Relaxed structures from a DFT study of these cases:
- Hf in place of one Mo atom 1.1 Å below the Si-terminated tetragonal MoSi2(112) surface
- Hf in place of one Mo atom 3.1 Å below the Si-terminated tetragonal MoSi2(112) surface
- Hf in place of one Mo atom 5.0 Å below the Si-terminated tetragonal MoSi2(112) surface

They can include metastable forms, forms that only their symmetry keeps from distorting, and reference structures, such as a clean host or a free molecule. Many lattices were held, and may come from another functional. Learned potentials proposed many of the starting structures, and made any amorphous part.

A slab (1 Hf, 19 Mo and 48 Si atoms), relaxed in rev-vdW-DF2 with the first 20 atoms held:
68
Lattice="9.0932 0 0 -4.5466 9.0856 0 0 0 24" pbc="T T F"
Si 2.273 3.452 5.5
Si 6.82 3.452 5.5
Si -2.273 7.995 5.5
Si 2.273 7.995 5.5
Si 0 2.289 6.172
Si 4.546 2.289 6.172
Si 0 6.832 6.172
Si 4.546 6.832 6.172
Mo 2.273 1.168 6.82
Mo 6.82 1.168 6.82
Mo -2.273 5.711 6.82
Mo 2.273 5.711 6.82
Si 0 0.047 7.468
Si 4.546 0.047 7.468
Si 0 4.59 7.468
Si 4.546 4.59 7.468
Si 2.273 3.426 8.141
Si 6.82 3.426 8.141
Si -2.273 7.969 8.141
Si 2.273 7.969 8.141
Mo 0.001 2.296 8.789
Mo 4.546 2.296 8.789
Mo 0 6.835 8.79
Mo 4.547 6.835 8.79
Si 2.272 1.158 9.402
Si 6.82 1.164 9.401
Si -2.273 5.705 9.413
Si 2.273 5.704 9.398
Si -0.001 0.006 10.093
Si 4.546 0.006 10.092
Si -0.003 4.553 10.106
Si 4.55 4.554 10.104
Mo 2.273 3.424 10.746
Mo 6.819 3.427 10.744
Mo -2.275 7.965 10.748
Mo 2.271 7.962 10.728
Si -0.008 2.302 11.431
Si 4.551 2.306 11.429
Si -0.008 6.842 11.436
Si 4.555 6.843 11.436
Si 2.272 1.125 12.061
Si 6.816 1.151 12.067
Si -2.273 5.679 12.119
Si 2.276 5.684 12.059
Mo -0.003 0.02 12.699
Mo 4.544 0.02 12.694
Mo -0.002 4.55 12.73
Mo 4.547 4.557 12.726
Si 2.268 3.398 13.287
Si 6.821 3.414 13.343
Si 2.279 7.936 13.273
Si -2.277 7.937 13.373
Si -0.017 2.288 14.2
Si 4.537 2.278 14.183
Si 0.016 6.827 14.184
Si 4.518 6.841 14.203
Mo 2.268 1.112 14.608
Mo 6.807 1.086 14.609
Mo 2.279 5.665 14.592
Hf -2.264 5.647 14.928
Si 4.485 0.002 15.282
Si 9.023 0.037 15.287
Si 0.095 4.536 15.382
Si 4.442 4.527 15.358
Si 2.251 3.324 15.732
Si 2.089 7.864 15.732
Si 6.691 3.179 15.842
Si -2.512 8.061 15.956

A slab (1 Hf, 19 Mo and 48 Si atoms), relaxed in rev-vdW-DF2 with the first 20 atoms held:
68
Lattice="9.0932 0 0 -4.5466 9.0856 0 0 0 24" pbc="T T F"
Si 2.273 3.452 5.5
Si 6.82 3.452 5.5
Si -2.273 7.995 5.5
Si 2.273 7.995 5.5
Si 0 2.289 6.172
Si 4.546 2.289 6.172
Si 0 6.832 6.172
Si 4.546 6.832 6.172
Mo 2.273 1.168 6.82
Mo 6.82 1.168 6.82
Mo -2.273 5.711 6.82
Mo 2.273 5.711 6.82
Si 0 0.047 7.468
Si 4.546 0.047 7.468
Si 0 4.59 7.468
Si 4.546 4.59 7.468
Si 2.273 3.426 8.141
Si 6.82 3.426 8.141
Si -2.273 7.969 8.141
Si 2.273 7.969 8.141
Mo 0.001 2.296 8.789
Mo 4.546 2.295 8.789
Mo 0 6.835 8.789
Mo 4.547 6.835 8.789
Si 2.273 1.158 9.402
Si 6.82 1.164 9.401
Si -2.274 5.706 9.413
Si 2.273 5.704 9.398
Si 0.001 0.006 10.093
Si 4.548 0.006 10.092
Si -0.002 4.553 10.105
Si 4.55 4.554 10.105
Mo 2.273 3.424 10.745
Mo 6.821 3.427 10.745
Mo -2.272 7.965 10.748
Mo 2.274 7.963 10.729
Si -0.007 2.306 11.433
Si 4.551 2.303 11.428
Si -0.01 6.844 11.435
Si 4.552 6.843 11.436
Si 2.274 1.126 12.061
Si 6.826 1.152 12.067
Si -2.274 5.679 12.119
Si 2.272 5.685 12.059
Mo 0.003 0.019 12.697
Mo 4.55 0.021 12.698
Mo -0.002 4.559 12.73
Mo 4.547 4.551 12.723
Si 2.277 3.398 13.286
Si 6.819 3.415 13.345
Si 2.265 7.937 13.274
Si -2.269 7.937 13.373
Si 0.008 2.28 14.193
Si 4.56 2.287 14.19
Si 0.028 6.842 14.206
Si 4.531 6.824 14.176
Mo 2.283 1.111 14.607
Mo 6.832 1.088 14.607
Mo 2.268 5.663 14.592
Hf -2.28 5.648 14.93
Si 0.066 0.004 15.285
Si 4.625 0.037 15.283
Si 0.099 4.522 15.367
Si 4.449 4.533 15.366
Si 2.269 3.324 15.729
Si 2.479 7.861 15.73
Si 6.895 3.18 15.845
Si -2.022 8.058 15.953

A slab (1 Hf, 19 Mo and 48 Si atoms), relaxed in rev-vdW-DF2 with the first 20 atoms held:
68
Lattice="9.0932 0 0 -4.5466 9.0856 0 0 0 24" pbc="T T F"
Si 2.273 3.452 5.5
Si 6.82 3.452 5.5
Si -2.273 7.995 5.5
Si 2.273 7.995 5.5
Si 0 2.289 6.172
Si 4.546 2.289 6.172
Si 0 6.832 6.172
Si 4.546 6.832 6.172
Mo 2.273 1.168 6.82
Mo 6.82 1.168 6.82
Mo -2.273 5.711 6.82
Mo 2.273 5.711 6.82
Si 0 0.047 7.468
Si 4.546 0.047 7.468
Si 0 4.59 7.468
Si 4.546 4.59 7.468
Si 2.273 3.426 8.141
Si 6.82 3.426 8.141
Si -2.273 7.969 8.141
Si 2.273 7.969 8.141
Mo 0 2.296 8.794
Mo 4.548 2.289 8.796
Mo -0.001 6.84 8.812
Mo 4.547 6.835 8.792
Si 2.272 1.16 9.403
Si 6.822 1.159 9.402
Si -2.276 5.702 9.401
Si 2.276 5.703 9.402
Si 0.002 0.002 10.106
Si 4.55 0.009 10.103
Si 0 4.544 10.103
Si 4.543 4.547 10.093
Mo 2.279 3.424 10.745
Mo 6.81 3.423 10.748
Mo -2.286 7.967 10.765
Mo 2.287 7.969 10.763
Si 0.001 2.309 11.431
Si 4.55 2.295 11.428
Si 0.008 6.839 11.445
Si 4.548 6.808 11.404
Si 2.32 1.161 12.082
Si 6.802 1.156 12.081
Si -2.282 5.661 12.079
Si 2.263 5.667 12.078
Mo 4.558 0.008 12.725
Mo 4.537 4.534 12.7
Mo -0.002 4.563 12.708
Hf 0.025 0.015 12.913
Si 2.262 3.396 13.337
Si 6.81 3.398 13.335
Si -2.098 7.904 13.299
Si 2.204 7.916 13.336
Si 4.44 6.698 14.104
Si 4.533 2.302 14.215
Si -0.01 2.381 14.292
Si -0.022 6.816 14.263
Mo 2.289 1.144 14.649
Mo -2.283 5.622 14.632
Mo 6.793 1.116 14.652
Mo 2.237 5.615 14.655
Si 4.505 4.534 15.319
Si -0.046 4.555 15.331
Si 4.471 0.058 15.371
Si -2.993 7.875 15.56
Si -0.129 0.352 15.732
Si 2.035 7.858 15.797
Si 2.206 3.337 15.866
Si 6.678 3.344 15.851

A slab (1 Hf, 19 Mo and 48 Si atoms), relaxed in rev-vdW-DF2 with the first 20 atoms held:
68
Lattice="9.0932 0 0 -4.5466 9.0856 0 0 0 24" pbc="T T F"
Si 2.273 3.452 5.5
Si 6.82 3.452 5.5
Si -2.273 7.995 5.5
Si 2.273 7.995 5.5
Si 0 2.289 6.172
Si 4.546 2.289 6.172
Si 0 6.832 6.172
Si 4.546 6.832 6.172
Mo 2.273 1.168 6.82
Mo 6.82 1.168 6.82
Mo -2.273 5.711 6.82
Mo 2.273 5.711 6.82
Si 0 0.047 7.468
Si 4.546 0.047 7.468
Si 0 4.59 7.468
Si 4.546 4.59 7.468
Si 2.273 3.426 8.141
Si 6.82 3.426 8.141
Si -2.273 7.969 8.141
Si 2.273 7.969 8.141
Mo 0 2.291 8.798
Mo 4.546 2.286 8.791
Mo 0.001 6.841 8.814
Mo 4.546 6.838 8.788
Si 2.268 1.158 9.401
Si 6.824 1.159 9.403
Si -2.278 5.701 9.401
Si 2.276 5.703 9.405
Si 0.001 0.006 10.123
Si 4.545 0.006 10.091
Si -0.001 4.541 10.107
Si 4.545 4.548 10.089
Mo 2.275 3.422 10.738
Mo 6.813 3.423 10.737
Mo -2.302 7.965 10.776
Mo 2.3 7.967 10.773
Si -0.004 2.316 11.448
Si 4.545 2.288 11.411
Si 0.001 6.83 11.438
Si 4.545 6.82 11.41
Si 2.313 1.157 12.06
Si 6.78 1.16 12.068
Si -2.277 5.65 12.079
Si 2.271 5.655 12.084
Mo 4.544 4.511 12.681
Mo 0.001 4.554 12.718
Mo 0 9.079 12.677
Hf 0.001 0.028 12.985
Si 2.247 3.39 13.332
Si 6.837 3.382 13.346
Si -2.108 7.894 13.335
Si 2.093 7.898 13.332
Si 4.548 6.62 13.993
Si 4.538 2.316 14.196
Si -0.03 6.824 14.232
Si -0.009 2.308 14.442
Mo 2.344 1.118 14.601
Mo 6.739 1.124 14.601
Mo -2.29 5.62 14.638
Mo 2.253 5.643 14.687
Si 4.5 0.058 15.336
Si -0.034 4.544 15.303
Si 4.532 4.521 15.323
Si 3.452 8.163 15.501
Si -3.119 7.999 15.594
Si 2.312 3.293 15.817
Si 6.719 3.302 15.85
Si 1.258 7.409 16.426

A slab (1 Hf, 19 Mo and 48 Si atoms), relaxed in rev-vdW-DF2 with the first 20 atoms held:
68
Lattice="9.0932 0 0 -4.5466 9.0856 0 0 0 24" pbc="T T F"
Si 2.273 3.452 5.5
Si 6.82 3.452 5.5
Si -2.273 7.995 5.5
Si 2.273 7.995 5.5
Si 0 2.289 6.172
Si 4.546 2.289 6.172
Si 0 6.832 6.172
Si 4.546 6.832 6.172
Mo 2.273 1.168 6.82
Mo 6.82 1.168 6.82
Mo -2.273 5.711 6.82
Mo 2.273 5.711 6.82
Si 0 0.047 7.468
Si 4.546 0.047 7.468
Si 0 4.59 7.468
Si 4.546 4.59 7.468
Si 2.273 3.426 8.141
Si 6.82 3.426 8.141
Si -2.273 7.969 8.141
Si 2.273 7.969 8.141
Mo 0.008 2.3 8.795
Mo 4.539 2.301 8.794
Mo -0.005 6.827 8.807
Mo 4.552 6.827 8.808
Si 2.274 1.162 9.41
Si 6.82 1.181 9.401
Si -2.273 5.699 9.424
Si 2.274 5.658 9.377
Si 0.046 0.022 10.106
Si 4.504 0.023 10.105
Si 0 4.543 10.119
Si 4.548 4.543 10.118
Mo 2.273 3.406 10.759
Mo 6.819 3.426 10.768
Mo -2.273 7.956 10.762
Hf 2.274 7.956 10.783
Si 0.003 2.293 11.449
Si 4.546 2.295 11.45
Si -0.04 6.813 11.472
Si 4.591 6.814 11.472
Si 2.275 1.13 12.094
Si -2.272 5.667 12.105
Si 2.275 5.652 12.146
Si 6.821 1.173 12.155
Mo 0.002 0.01 12.744
Mo 4.544 0.011 12.741
Mo -0.009 4.534 12.752
Mo 4.556 4.534 12.754
Si 2.275 3.384 13.33
Si 6.822 3.396 13.349
Si -2.269 7.925 13.331
Si 2.283 7.937 13.423
Si -0.014 2.28 14.242
Si 4.538 2.28 14.234
Si -0.018 6.806 14.254
Si 4.539 6.808 14.26
Mo 2.272 1.089 14.657
Mo 6.818 1.105 14.693
Mo -2.273 5.638 14.67
Mo 2.273 5.614 14.701
Si 4.5 0.004 15.349
Si 9.049 0.003 15.357
Si -0.039 4.531 15.36
Si 4.513 4.531 15.36
Si 2.124 3.296 15.828
Si 6.664 3.323 15.849
Si -2.466 7.85 15.827
Si 2.058 7.845 15.864
